Relaxed point defects in Fe2CoGa (F-43m)

Each is one defect in a periodic cell, named by the atoms that it adds and removes. Nearby atoms may have rearranged, and its site needn't be the most stable one. Unless it was free, the lattice is the bulk crystal's, which may come from another functional.

P in place of one Fe atom (Co16Fe31Ga16P, net moment 100 μB), relaxed in r2SCAN:
64
Lattice="-5.7281 5.7281 -5.7281 5.7281 5.7281 -5.7281 5.7281 -5.7281 -5.7281" pbc="T T T"
Fe 4.309 4.307 -15.757
Co 2.886 2.884 -14.325
Fe 5.719 2.853 -14.306
Fe 2.855 5.717 -14.306
Fe 4.291 1.439 -12.878
Ga 7.164 1.435 -12.887
Fe 1.441 4.29 -12.878
Ga 4.322 4.32 -12.909
Ga 1.437 7.162 -12.888
Co 5.738 2.884 -11.472
Co 2.886 5.736 -11.472
Fe 0.051 0.05 -11.408
Fe 2.82 2.819 -11.408
Fe 5.719 5.718 -11.442
Co 2.76 0.11 -11.347
Co 0.111 2.759 -11.347
Fe 4.292 -1.421 -10.018
Ga 7.165 -1.429 -10.023
P 1.435 1.433 -10.018
Ga 4.415 1.434 -10.022
Fe 7.165 1.434 -10.023
Ga 9.914 1.433 -10.023
Fe -1.419 4.29 -10.018
Fe 4.291 4.289 -10.028
Ga 1.436 4.413 -10.022
Ga -1.427 7.163 -10.023
Fe 1.436 7.163 -10.023
Ga 1.435 9.912 -10.023
Co 0.108 0.106 -8.695
Co 2.76 2.758 -8.698
Co 2.887 -2.867 -8.573
Fe 5.72 -2.849 -8.605
Fe 2.821 0.047 -8.637
Co 5.738 -0.016 -8.573
Fe 0.049 2.82 -8.638
Co -2.865 2.885 -8.573
Fe 5.747 2.879 -8.579
Fe -2.848 5.718 -8.605
Co -0.014 5.736 -8.573
Fe 2.881 5.745 -8.578
Co 5.714 5.712 -8.598
Fe 4.309 -4.299 -7.151
Fe 1.441 -1.422 -7.167
Fe -1.42 1.439 -7.167
Fe 4.291 1.429 -7.168
Fe -4.297 4.308 -7.15
Fe 1.43 4.29 -7.168
Ga 4.276 4.274 -7.184
Ga 4.325 -1.454 -7.135
Ga -1.452 4.324 -7.134
Ga 1.435 1.434 -7.044
Fe 2.855 -2.85 -5.739
Co 2.886 -0.015 -5.721
Fe 5.72 0.016 -5.739
Fe -2.848 2.853 -5.74
Co -0.014 2.885 -5.722
Fe 2.881 2.879 -5.713
Co 5.715 2.86 -5.746
Fe 0.018 5.719 -5.739
Co 2.862 5.713 -5.746
Ga 1.437 -1.429 -4.296
Ga -1.427 1.435 -4.295
Fe 1.436 1.435 -4.295
Ga 1.435 1.434 -1.546

P in place of one Co atom (Co15Fe32Ga16P, net moment 101.6 μB), relaxed in r2SCAN:
64
Lattice="-5.7281 5.7281 -5.7281 5.7281 5.7281 -5.7281 5.7281 -5.7281 -5.7281" pbc="T T T"
Fe 4.297 4.297 -15.749
Co 5.717 5.717 -14.316
Ga 1.453 1.453 -12.89
Ga 4.276 4.276 -12.89
Fe 7.159 4.293 -12.888
Fe 4.293 7.159 -12.888
Co 5.739 2.86 -11.467
Co 2.86 5.739 -11.467
Co 8.596 0.011 -11.445
Fe 0.067 0.067 -11.389
Fe 2.864 2.864 -11.411
Fe 5.661 5.661 -11.389
Co 0.011 8.596 -11.445
Ga 4.402 1.326 -10.131
Ga 1.326 4.402 -10.131
Ga 1.453 -1.434 -10.004
Fe 7.164 1.431 -10.025
Ga -1.434 1.453 -10.004
Fe 1.451 1.451 -10.006
Fe 4.278 4.278 -10.006
Ga 7.162 4.276 -10.004
Fe 1.431 7.164 -10.025
Ga 4.276 7.162 -10.004
Fe 2.864 0.046 -8.592
Co 5.739 -0.011 -8.596
Fe 8.592 0 -8.592
Fe 0.046 2.864 -8.592
P 2.864 2.864 -8.592
Fe 5.682 2.864 -8.592
Co -0.011 5.739 -8.596
Fe 2.864 5.682 -8.592
Fe 0 8.592 -8.592
Fe 4.297 -4.293 -7.159
Ga 4.276 -1.434 -7.181
Fe 7.159 -1.431 -7.164
Fe 4.278 1.451 -7.179
Ga 7.162 1.453 -7.181
Fe -4.293 4.297 -7.159
Ga -1.434 4.276 -7.181
Fe 1.451 4.278 -7.179
Fe -1.431 7.159 -7.164
Ga 1.453 7.162 -7.181
Ga 1.326 1.326 -7.054
Ga 4.402 4.402 -7.054
Fe 5.661 0.067 -5.795
Fe 2.864 2.864 -5.774
Fe 0.067 5.661 -5.795
Fe 2.864 -2.864 -5.728
Co 5.717 -2.86 -5.739
Co 2.86 -0.011 -5.717
Fe -2.864 2.864 -5.728
Co -0.011 2.86 -5.717
Co -2.86 5.717 -5.739
Fe 4.293 -1.431 -4.297
Fe 1.431 1.431 -4.293
Ga 4.276 1.453 -4.295
Fe -1.431 4.293 -4.297
Ga 1.453 4.276 -4.295
Co 2.864 -2.864 -2.864
Co 0.011 0.011 -2.86
Fe 2.864 0 -2.864
Co -2.864 2.864 -2.864
Fe 0 2.864 -2.864
Co 2.864 2.864 -2.864

P in place of one Ga atom (Co16Fe32Ga15P, net moment 103.5 μB), relaxed in r2SCAN:
64
Lattice="-5.7281 5.7281 -5.7281 5.7281 5.7281 -5.7281 5.7281 -5.7281 -5.7281" pbc="T T T"
Fe 4.296 4.296 -15.689
Ga 4.296 4.296 -12.888
Co 2.867 0.004 -11.453
Co 0.004 2.867 -11.453
Fe 2.851 2.851 -11.469
Co 5.732 2.86 -11.459
Co 2.86 5.732 -11.459
Fe 5.716 0.013 -11.443
Fe 0.013 5.716 -11.443
Fe 4.296 4.296 -10.088
Fe 1.416 1.416 -10.04
Fe 7.144 1.448 -10.009
Ga 10.011 1.413 -10.043
Ga 4.283 1.451 -10.005
Ga 1.451 4.283 -10.005
Ga 7.141 4.309 -10.005
Fe 1.448 7.144 -10.009
Ga 4.309 7.141 -10.005
Ga 1.413 10.011 -10.043
Co 0.004 0.004 -8.589
Fe 2.851 -0.012 -8.605
Co 5.732 -0.003 -8.596
Fe 8.579 0.013 -8.58
Fe -0.012 2.851 -8.605
Co -0.003 5.732 -8.596
Fe 0.013 8.579 -8.58
Co 2.937 2.937 -8.519
Fe 5.662 2.93 -8.526
Fe 2.93 5.662 -8.526
Co 5.655 5.655 -8.519
Fe 4.296 -4.233 -7.16
Fe 1.432 -1.432 -7.16
Ga 4.296 -1.432 -7.16
Fe 7.16 -1.432 -7.16
Fe -1.432 1.432 -7.16
Fe 4.296 1.369 -7.16
Ga 1.451 1.451 -7.173
Fe -4.233 4.296 -7.16
Ga -1.432 4.296 -7.16
Fe 1.369 4.296 -7.16
P 4.296 4.296 -7.16
Fe -1.432 7.16 -7.16
Ga 7.141 1.451 -7.147
Ga 1.451 7.141 -7.147
Fe 2.93 2.93 -5.795
Co 5.655 2.937 -5.801
Co 2.937 5.655 -5.801
Fe 5.662 5.662 -5.795
Fe 2.851 -2.852 -5.715
Fe 0.013 0.013 -5.74
Co 2.86 -0.003 -5.725
Fe -2.852 2.851 -5.715
Co -0.003 2.86 -5.725
Fe 4.296 -1.432 -4.296
Fe 1.448 1.448 -4.312
Ga 4.309 1.451 -4.315
Fe -1.432 4.296 -4.296
Ga 1.451 4.309 -4.315
Co 2.867 -2.868 -2.868
Fe 2.876 0.013 -2.877
Co -2.868 2.867 -2.868
Fe 0.013 2.876 -2.877
Co 2.86 2.86 -2.861
Ga 1.413 1.413 -1.445

Bi in place of one Fe atom (BiCo16Fe31Ga16, net moment 99.9 μB), relaxed in r2SCAN:
64
Lattice="-5.7281 5.7281 -5.7281 5.7281 5.7281 -5.7281 5.7281 -5.7281 -5.7281" pbc="T T T"
Fe 4.224 4.223 -15.676
Co 2.91 2.908 -14.361
Fe 5.722 2.855 -14.308
Fe 2.856 5.72 -14.308
Ga 1.578 1.575 -13.027
Fe 4.307 1.432 -12.885
Ga 7.147 1.429 -12.882
Fe 1.433 4.305 -12.884
Ga 4.306 4.304 -12.872
Ga 1.43 7.146 -12.881
Bi 0.005 0.003 -11.455
Co 2.876 0.002 -11.455
Fe 5.731 0.002 -11.455
Co 8.588 0.002 -11.455
Co 0.004 2.872 -11.455
Co 5.732 2.867 -11.455
Fe 0.004 5.73 -11.455
Co 2.868 5.73 -11.455
Co 0.004 8.588 -11.455
Fe 2.88 2.878 -11.445
Fe 4.307 -1.427 -10.025
Ga 7.147 -1.424 -10.029
Ga 4.316 1.43 -10.028
Fe 7.156 1.432 -10.025
Fe -1.425 4.304 -10.026
Ga 1.431 4.314 -10.028
Fe 4.303 4.302 -10.029
Ga -1.423 7.146 -10.029
Fe 1.433 7.156 -10.026
Ga 1.578 -1.57 -9.882
Fe 1.513 1.51 -9.947
Ga -1.569 1.575 -9.883
Fe 5.722 -2.851 -8.602
Co 0.004 0.002 -8.585
Fe 2.88 0.012 -8.579
Co 5.732 0.002 -8.59
Co 2.827 2.825 -8.631
Fe 0.014 2.877 -8.58
Fe 5.742 2.856 -8.601
Fe -2.848 5.72 -8.602
Co 0.003 5.73 -8.592
Fe 2.856 5.741 -8.602
Co 2.909 -2.904 -8.549
Co -2.902 2.907 -8.55
Ga 4.159 4.158 -7.299
Fe 4.224 -4.219 -7.234
Fe 1.433 -1.427 -7.153
Ga 4.305 -1.414 -7.153
Fe -1.425 1.431 -7.153
Fe 4.303 1.428 -7.155
Fe -4.216 4.223 -7.234
Ga -1.412 4.303 -7.154
Fe 1.428 4.301 -7.156
Ga 1.431 1.429 -7.143
Fe 2.856 -2.851 -5.737
Fe 0.004 0.002 -5.727
Co 2.868 0.002 -5.727
Fe -2.848 2.854 -5.737
Co 0.003 2.865 -5.727
Fe 2.856 2.855 -5.717
Ga 1.43 -1.424 -4.31
Ga -1.423 1.428 -4.31
Fe 1.433 1.431 -4.301
Co 0.004 0.003 -2.869

Bi in place of one Co atom (BiCo15Fe32Ga16, net moment 100.9 μB), relaxed in r2SCAN:
64
Lattice="-5.7281 5.7281 -5.7281 5.7281 5.7281 -5.7281 5.7281 -5.7281 -5.7281" pbc="T T T"
Fe 4.294 4.293 -15.748
Co 2.868 2.866 -14.319
Fe 5.732 2.866 -14.319
Fe 2.868 5.73 -14.319
Co 5.708 5.707 -14.32
Fe 4.295 1.44 -12.89
Ga 1.452 1.451 -12.887
Fe 1.441 4.293 -12.89
Ga 4.284 4.282 -12.888
Co 5.755 2.867 -11.478
Co 2.868 5.753 -11.477
Co 8.596 0.025 -11.432
Fe 0.054 0.052 -11.405
Fe 2.868 2.867 -11.432
Fe 5.683 5.681 -11.406
Co 0.027 8.594 -11.432
Ga 4.453 1.282 -10.175
Ga 1.283 4.45 -10.175
Fe 1.365 1.364 -10.093
Fe 4.372 4.369 -10.094
Ga 1.452 -1.431 -10.007
Fe 4.295 -1.433 -10.017
Fe 7.168 1.439 -10.018
Ga -1.43 1.45 -10.007
Fe -1.432 4.293 -10.018
Ga 7.165 4.283 -10.007
Fe 1.441 7.166 -10.018
Ga 4.284 7.163 -10.007
Co 2.868 -2.862 -8.591
Fe 5.732 -2.862 -8.591
Fe 2.868 0.025 -8.59
Co 5.756 -0.021 -8.59
Co -2.861 2.866 -8.591
Fe 0.025 2.867 -8.591
Bi 2.869 2.867 -8.591
Fe 5.71 2.866 -8.591
Fe -2.86 5.731 -8.591
Fe 2.868 5.707 -8.591
Co -0.02 5.754 -8.59
Fe 4.295 -4.29 -7.164
Fe 1.441 -1.433 -7.164
Ga 4.284 -1.431 -7.175
Fe -1.432 1.439 -7.164
Ga 7.165 1.45 -7.174
Fe -4.288 4.293 -7.164
Ga -1.43 4.283 -7.174
Ga 1.452 7.163 -7.175
Fe 4.372 1.363 -7.088
Fe 1.364 4.369 -7.088
Ga 1.283 1.282 -7.007
Ga 4.453 4.451 -7.006
Co 5.708 -2.863 -5.75
Fe 5.683 0.051 -5.776
Fe 2.868 2.866 -5.75
Fe 0.053 5.681 -5.776
Fe 2.868 -2.862 -5.727
Co 2.868 -0.02 -5.704
Fe -2.86 2.866 -5.726
Co -0.02 2.867 -5.704
Co -2.861 5.708 -5.749
Fe 1.441 1.439 -4.291
Ga 4.284 1.45 -4.295
Ga 1.452 4.282 -4.295
Co 0.027 0.025 -2.863

Bi in place of one Ga atom (BiCo16Fe32Ga15, net moment 103 μB), relaxed in r2SCAN:
64
Lattice="-5.7281 5.7281 -5.7281 5.7281 5.7281 -5.7281 5.7281 -5.7281 -5.7281" pbc="T T T"
Fe 4.3 4.298 -15.705
Co 2.866 2.864 -14.312
Fe 5.732 2.866 -14.314
Fe 2.868 5.73 -14.315
Ga 1.446 1.445 -12.885
Fe 4.3 1.435 -12.887
Ga 7.154 1.443 -12.888
Fe 1.437 4.298 -12.887
Ga 4.299 4.298 -12.887
Ga 1.445 7.152 -12.888
Co 2.876 0.005 -11.452
Fe 5.726 0.002 -11.455
Co 0.006 2.875 -11.452
Fe 2.868 2.867 -11.459
Co 5.734 2.864 -11.463
Fe 0.004 5.724 -11.455
Co 2.866 5.732 -11.463
Fe 0.061 0.059 -11.398
Co 8.54 0.058 -11.399
Co 0.061 8.538 -11.398
Fe 4.3 4.298 -10.069
Ga 1.446 -1.429 -10.012
Fe 4.3 -1.43 -10.023
Ga 7.154 -1.431 -10.015
Ga -1.427 1.444 -10.013
Fe 1.436 1.434 -10.022
Ga 4.301 1.426 -10.031
Fe 7.163 1.434 -10.023
Fe -1.428 4.298 -10.023
Ga 1.427 4.3 -10.031
Ga -1.429 7.153 -10.014
Fe 1.436 7.161 -10.022
Co 2.866 -2.855 -8.593
Fe 5.732 -2.857 -8.591
Co 0.006 0.004 -8.582
Fe 2.868 -0.002 -8.59
Co 5.734 -0.007 -8.593
Co 2.813 2.812 -8.645
Fe 5.789 2.81 -8.647
Co -2.853 2.864 -8.593
Fe -0.001 2.867 -8.591
Fe -2.856 5.731 -8.591
Co -0.005 5.732 -8.593
Fe 2.812 5.787 -8.647
Fe 4.3 -4.248 -7.159
Fe 1.437 -1.43 -7.159
Ga 4.299 -1.43 -7.159
Fe -1.428 1.435 -7.159
Ga 1.427 1.426 -7.158
Fe 4.3 1.388 -7.159
Fe -4.247 4.298 -7.159
Ga -1.429 4.298 -7.159
Fe 1.39 4.299 -7.159
Bi 4.302 4.299 -7.158
Fe 2.868 -2.858 -5.727
Fe 0.004 0.002 -5.733
Co 2.866 -0.006 -5.725
Fe 2.812 2.81 -5.671
Fe -2.856 2.866 -5.727
Co -0.005 2.864 -5.725
Ga 1.445 -1.431 -4.305
Ga -1.429 1.443 -4.305
Fe 1.436 1.435 -4.297
Co 0.061 0.059 -2.92

Cr in place of one Fe atom (Co16CrFe31Ga16, net moment 97.1 μB), relaxed in r2SCAN:
64
Lattice="-5.7281 5.7281 -5.7281 5.7281 5.7281 -5.7281 5.7281 -5.7281 -5.7281" pbc="T T T"
Fe 4.282 4.28 -15.733
Co 2.886 2.885 -14.339
Fe 5.726 2.856 -14.31
Fe 2.858 5.724 -14.31
Fe 4.294 1.432 -12.885
Ga 7.162 1.422 -12.876
Ga 1.482 1.48 -12.931
Fe 1.434 4.293 -12.885
Ga 4.311 4.31 -12.888
Ga 1.424 7.161 -12.876
Cr 0.006 0.003 -11.454
Co 2.846 0.003 -11.455
Fe 5.73 0.002 -11.455
Co 8.618 0.003 -11.454
Co 0.005 2.845 -11.455
Co 5.731 2.866 -11.456
Fe 0.004 5.729 -11.455
Co 2.868 5.73 -11.456
Co 0.006 8.616 -11.454
Fe 2.879 2.878 -11.448
Ga 1.482 -1.474 -9.978
Fe 4.294 -1.428 -10.025
Ga 7.163 -1.419 -10.035
Ga 4.3 1.424 -10.033
Fe 7.167 1.432 -10.025
Ga -1.471 1.479 -9.978
Fe 1.456 1.454 -10.003
Fe -1.426 4.292 -10.025
Ga 1.426 4.299 -10.033
Fe 4.303 4.301 -10.017
Ga -1.417 7.162 -10.035
Fe 1.434 7.166 -10.025
Co 2.886 -2.882 -8.572
Fe 5.725 -2.852 -8.601
Co 0.005 0.003 -8.612
Fe 2.879 0.009 -8.579
Co 5.731 0.001 -8.591
Co 2.851 2.85 -8.607
Co -2.88 2.884 -8.573
Fe 0.011 2.877 -8.58
Fe 5.738 2.857 -8.6
Fe -2.851 5.724 -8.602
Co 0.002 5.73 -8.591
Fe 2.859 5.736 -8.6
Fe 4.282 -4.276 -7.177
Fe 1.434 -1.428 -7.164
Fe -1.426 1.432 -7.165
Ga 1.426 1.424 -7.158
Fe 4.303 1.439 -7.156
Fe -4.274 4.28 -7.177
Fe 1.441 4.301 -7.156
Ga 4.258 4.256 -7.202
Ga 4.311 -1.431 -7.148
Ga -1.429 4.309 -7.148
Fe 2.857 -2.853 -5.733
Fe 0.004 0.002 -5.728
Co 2.868 0.001 -5.727
Fe -2.851 2.855 -5.733
Co 0.002 2.866 -5.727
Fe 2.859 2.858 -5.721
Ga 1.424 -1.419 -4.296
Ga -1.418 1.422 -4.295
Fe 1.434 1.432 -4.291
Co 0.006 0.004 -2.841

Cr in place of one Co atom (Co15CrFe32Ga16, net moment 98 μB), relaxed in r2SCAN:
64
Lattice="-5.7281 5.7281 -5.7281 5.7281 5.7281 -5.7281 5.7281 -5.7281 -5.7281" pbc="T T T"
Co 2.868 2.866 -14.319
Fe 5.732 2.867 -14.318
Fe 2.869 5.73 -14.319
Co 5.716 5.714 -14.322
Ga 1.447 1.446 -12.883
Fe 4.294 1.441 -12.881
Fe 1.443 4.292 -12.882
Ga 4.288 4.285 -12.881
Co 5.748 2.869 -11.469
Co 2.871 5.745 -11.469
Fe 0.019 0.017 -11.439
Co 8.593 0.017 -11.441
Fe 2.867 2.866 -11.429
Fe 5.717 5.715 -11.44
Co 0.019 8.591 -11.441
Ga 4.351 1.382 -10.075
Ga 1.383 4.349 -10.074
Ga 1.448 -1.426 -10.011
Fe 4.293 -1.424 -10.016
Ga -1.424 1.446 -10.011
Fe 1.409 1.408 -10.049
Fe 7.16 1.44 -10.017
Fe -1.423 4.292 -10.016
Fe 4.326 4.324 -10.049
Ga 7.161 4.288 -10.012
Fe 1.442 7.158 -10.017
Ga 4.289 7.158 -10.01
Co 2.868 -2.862 -8.591
Fe 5.732 -2.861 -8.591
Fe 2.867 0.028 -8.591
Co 5.748 -0.012 -8.588
Co -2.86 2.866 -8.591
Fe 0.029 2.866 -8.591
Cr 2.868 2.866 -8.591
Fe 5.708 2.866 -8.591
Fe -2.859 5.731 -8.591
Co -0.011 5.747 -8.588
Fe 2.867 5.704 -8.591
Fe 1.443 -1.425 -7.165
Ga 4.288 -1.424 -7.172
Fe -1.423 1.441 -7.165
Ga 7.161 1.445 -7.169
Ga -1.423 4.286 -7.171
Fe 7.16 4.292 -7.165
Ga 1.448 7.159 -7.17
Fe 4.293 7.157 -7.166
Ga 1.383 1.383 -7.108
Fe 4.326 1.408 -7.133
Fe 1.409 4.324 -7.133
Ga 4.352 4.35 -7.107
Fe 2.867 2.866 -5.753
Fe 2.869 -2.861 -5.727
Co 5.716 -2.865 -5.743
Co 2.871 -0.012 -5.711
Fe 5.717 0.018 -5.742
Fe -2.859 2.867 -5.726
Co -0.012 2.869 -5.711
Co -2.864 5.715 -5.742
Fe 0.02 5.715 -5.742
Fe 1.442 1.44 -4.299
Ga 4.289 1.447 -4.299
Ga 1.448 4.287 -4.299
Fe 4.293 4.291 -4.3
Co 0.019 0.016 -2.866

Cr in place of one Ga atom (Co16CrFe32Ga15, net moment 101.3 μB), relaxed in r2SCAN:
64
Lattice="-5.7281 5.7281 -5.7281 5.7281 5.7281 -5.7281 5.7281 -5.7281 -5.7281" pbc="T T T"
Fe 4.296 4.296 -15.747
Co 2.863 2.863 -14.318
Ga 1.431 1.431 -12.874
Ga 4.296 4.296 -12.888
Co 2.867 0.001 -11.455
Co 0.001 2.867 -11.455
Co 5.729 2.863 -11.459
Fe 8.592 2.855 -11.456
Co 2.863 5.729 -11.459
Fe 2.855 8.592 -11.456
Co 8.568 0.024 -11.432
Fe 2.864 2.864 -11.447
Co 0.024 8.568 -11.432
Ga 1.431 -1.418 -10.025
Ga -1.418 1.431 -10.025
Fe 1.416 1.416 -10.041
Ga 4.31 1.433 -10.024
Fe 7.144 1.448 -10.008
Ga 1.433 4.31 -10.024
Fe 4.296 4.296 -10.03
Ga 7.159 4.282 -10.024
Fe 1.448 7.144 -10.008
Ga 4.282 7.159 -10.024
Co 2.863 -2.861 -8.594
Co 0.001 0.001 -8.589
Fe 2.864 0.009 -8.592
Co 5.729 -0.003 -8.594
Fe 8.592 0 -8.602
Co 2.84 2.84 -8.616
Co -2.861 2.863 -8.594
Fe 0.009 2.864 -8.592
Co -0.003 5.729 -8.594
Fe 0 8.592 -8.602
Fe 5.676 2.917 -8.54
Fe 2.917 5.676 -8.54
Fe 4.296 -4.291 -7.16
Fe 1.432 -1.432 -7.16
Ga 4.296 -1.432 -7.16
Fe 7.16 -1.432 -7.16
Fe -1.432 1.432 -7.16
Fe 4.296 1.426 -7.16
Ga 7.159 1.433 -7.174
Fe -4.291 4.296 -7.16
Ga -1.432 4.296 -7.16
Fe 1.426 4.296 -7.16
Cr 4.296 4.296 -7.16
Fe -1.432 7.16 -7.16
Ga 1.433 7.159 -7.174
Ga 1.433 1.433 -7.146
Fe 2.917 2.917 -5.781
Fe 5.676 5.676 -5.781
Fe 0 0 -5.719
Co 2.863 -0.003 -5.727
Fe 5.728 0.009 -5.728
Co -0.003 2.863 -5.727
Fe 0.009 5.728 -5.728
Fe 4.296 -1.432 -4.296
Fe 1.448 1.448 -4.312
Ga 4.282 1.433 -4.297
Fe -1.432 4.296 -4.296
Ga 1.433 4.282 -4.297
Co 0.024 0.024 -2.888
Fe 2.855 0 -2.864
Fe 0 2.855 -2.864

Pt in place of one Fe atom (Co16Fe31Ga16Pt, net moment 101.8 μB), relaxed in r2SCAN:
64
Lattice="-5.7281 5.7281 -5.7281 5.7281 5.7281 -5.7281 5.7281 -5.7281 -5.7281" pbc="T T T"
Ga 4.3 4.3 -12.885
Fe 2.872 2.872 -11.455
Co 5.728 2.864 -11.456
Co 2.864 5.728 -11.456
Ga 4.3 1.428 -10.028
Fe 7.162 1.43 -10.027
Fe 1.481 1.481 -9.976
Ga 1.428 4.3 -10.028
Fe 4.298 4.298 -10.022
Fe 1.43 7.162 -10.027
Co 0 0 -8.586
Fe 2.872 0.001 -8.584
Co 5.728 0 -8.592
Fe 8.584 -0.001 -8.584
Fe 0.001 2.872 -8.584
Co 2.858 2.858 -8.598
Fe 5.729 2.856 -8.6
Co 0 5.728 -8.592
Fe 2.856 5.729 -8.6
Fe -0.001 8.584 -8.584
Fe 1.43 -1.43 -7.162
Ga 4.3 -1.428 -7.156
Fe 7.158 -1.434 -7.158
Fe -1.43 1.43 -7.162
Ga 1.428 1.428 -7.156
Fe 4.298 1.434 -7.158
Ga 7.156 1.428 -7.156
Ga -1.428 4.3 -7.156
Fe 1.434 4.298 -7.158
Ga 4.264 4.264 -7.192
Fe -1.434 7.158 -7.158
Ga 1.428 7.156 -7.156
Fe 2.856 -2.856 -5.729
Co 5.728 -2.858 -5.728
Fe 0 0 -5.728
Co 2.864 0 -5.728
Fe 5.728 0 -5.728
Fe -2.856 2.856 -5.729
Co 0 2.864 -5.728
Fe 2.856 2.856 -5.727
Co 5.728 2.858 -5.728
Co -2.858 5.728 -5.728
Fe 0 5.728 -5.728
Co 2.858 5.728 -5.728
Ga 4.264 -4.264 -4.264
Ga 1.428 -1.428 -4.3
Fe 4.298 -1.434 -4.298
Ga -1.428 1.428 -4.3
Fe 1.43 1.43 -4.294
Ga 4.3 1.428 -4.3
Ga -4.264 4.264 -4.264
Fe -1.434 4.298 -4.298
Ga 1.428 4.3 -4.3
Fe 4.247 4.247 -4.247
Co 2.858 -2.858 -2.858
Co 0 0 -2.87
Fe 2.872 -0.001 -2.872
Co -2.858 2.858 -2.858
Fe -0.001 2.872 -2.872
Co 2.87 2.87 -2.87
Fe 1.481 -1.481 -1.481
Fe -1.481 1.481 -1.481
Ga 1.464 1.464 -1.464
Pt 0 0 0

Pt in place of one Co atom (Co15Fe32Ga16Pt, net moment 102.7 μB), relaxed in r2SCAN:
64
Lattice="-5.7281 5.7281 -5.7281 5.7281 5.7281 -5.7281 5.7281 -5.7281 -5.7281" pbc="T T T"
Co 2.869 2.867 -14.319
Fe 5.731 2.866 -14.319
Fe 2.867 5.729 -14.319
Co 5.726 5.725 -14.32
Fe 4.296 1.438 -12.888
Ga 7.162 1.437 -12.886
Fe 1.44 4.294 -12.888
Ga 4.302 4.301 -12.89
Ga 1.439 7.16 -12.885
Fe 0.005 0.003 -11.454
Fe 5.732 0.003 -11.455
Fe 2.869 2.867 -11.459
Co 5.738 2.867 -11.461
Fe 0.005 5.73 -11.454
Co 2.867 5.736 -11.461
Co 8.594 0.007 -11.45
Co 0.01 8.593 -11.449
Fe 1.378 1.378 -10.079
Ga 4.338 1.397 -10.06
Ga 1.398 4.335 -10.059
Fe 4.358 4.356 -10.081
Fe 4.296 -1.431 -10.019
Ga 7.162 -1.429 -10.02
Fe 7.166 1.437 -10.019
Fe -1.43 4.294 -10.019
Ga -1.427 7.16 -10.02
Fe 1.439 7.164 -10.019
Fe -1.432 10.023 -10.022
Co 2.869 -2.862 -8.591
Fe 5.731 -2.862 -8.591
Fe 2.869 -0.003 -8.59
Co 5.738 -0.004 -8.59
Co -2.859 2.867 -8.591
Fe -0.003 2.867 -8.591
Pt 2.87 2.867 -8.59
Fe 5.738 2.866 -8.59
Fe -2.861 5.73 -8.591
Co -0.003 5.736 -8.59
Fe 2.869 5.735 -8.59
Fe 1.44 -1.431 -7.163
Ga 4.302 -1.433 -7.156
Fe -1.43 1.438 -7.163
Fe -4.291 4.295 -7.162
Ga -1.432 4.301 -7.156
Ga 1.399 1.398 -7.123
Fe 4.358 1.376 -7.101
Ga 4.339 4.337 -7.121
Fe 1.377 4.355 -7.102
Fe 2.867 -2.862 -5.727
Co 5.726 -2.863 -5.732
Fe 0.006 0.003 -5.728
Co 2.867 -0.004 -5.721
Fe -2.861 2.866 -5.726
Co -0.003 2.866 -5.721
Fe 2.869 2.867 -5.723
Co -2.862 5.725 -5.731
Ga 4.296 -4.296 -4.297
Ga 1.439 -1.428 -4.297
Ga -1.427 1.437 -4.297
Fe 1.439 1.438 -4.293
Ga -4.294 4.295 -4.296
Co 0.01 0.009 -2.864
Fe -1.432 1.435 -1.434
Ga 1.434 1.433 -1.434

Pt in place of one Ga atom (Co16Fe32Ga15Pt, net moment 105.1 μB), relaxed in r2SCAN:
64
Lattice="-5.7281 5.7281 -5.7281 5.7281 5.7281 -5.7281 5.7281 -5.7281 -5.7281" pbc="T T T"
Fe 4.302 4.3 -15.742
Ga 1.449 1.449 -12.876
Fe 4.298 1.434 -12.888
Ga 7.151 1.44 -12.896
Fe 1.436 4.297 -12.888
Ga 4.298 4.297 -12.89
Ga 1.444 7.148 -12.896
Co 2.867 0.004 -11.453
Co 0.004 2.867 -11.453
Co 5.729 2.866 -11.457
Fe 8.597 2.856 -11.458
Co 2.868 5.727 -11.455
Fe 2.857 8.595 -11.456
Co 8.548 0.053 -11.404
Fe 2.873 2.872 -11.446
Co 0.057 8.545 -11.403
Ga 1.448 -1.419 -10.008
Fe 4.298 -1.432 -10.023
Ga -1.418 1.446 -10.01
Fe 1.43 1.429 -10.027
Ga 4.31 1.426 -10.03
Fe 7.151 1.442 -10.014
Fe -1.431 4.297 -10.023
Ga 1.428 4.307 -10.029
Fe 4.302 4.299 -10.032
Fe 1.445 7.148 -10.012
Ga -1.436 7.15 -10.015
Co 0.004 0.003 -8.589
Fe 2.873 0.009 -8.585
Co 5.729 -0.001 -8.59
Fe 8.598 -0.001 -8.6
Co 2.825 2.822 -8.635
Fe 0.009 2.872 -8.584
Fe 5.725 2.878 -8.58
Co 0 5.727 -8.589
Fe 2.881 5.721 -8.579
Fe 0.001 8.595 -8.598
Fe 4.302 -4.284 -7.157
Fe 1.436 -1.432 -7.16
Ga 4.298 -1.435 -7.16
Fe -1.431 1.434 -7.16
Fe 4.302 1.425 -7.158
Fe -4.282 4.3 -7.158
Ga -1.436 4.297 -7.16
Fe 1.427 4.3 -7.158
Pt 4.308 4.303 -7.156
Ga 1.429 1.428 -7.15
Fe 0.001 -0.001 -5.726
Co 2.869 0.002 -5.73
Fe 5.728 0.003 -5.73
Co 0.001 2.868 -5.731
Fe 2.882 2.879 -5.737
Fe 0.004 5.726 -5.731
Fe 5.727 5.724 -5.733
Ga 1.445 -1.439 -4.309
Ga -1.437 1.443 -4.308
Fe 1.446 1.446 -4.31
Ga 1.424 4.29 -4.289
Co 2.862 -2.862 -2.863
Fe 2.857 0.001 -2.863
Co 0.058 0.056 -2.914
Co -2.86 2.861 -2.862
Fe 0.002 2.858 -2.862
Co 2.869 2.867 -2.868
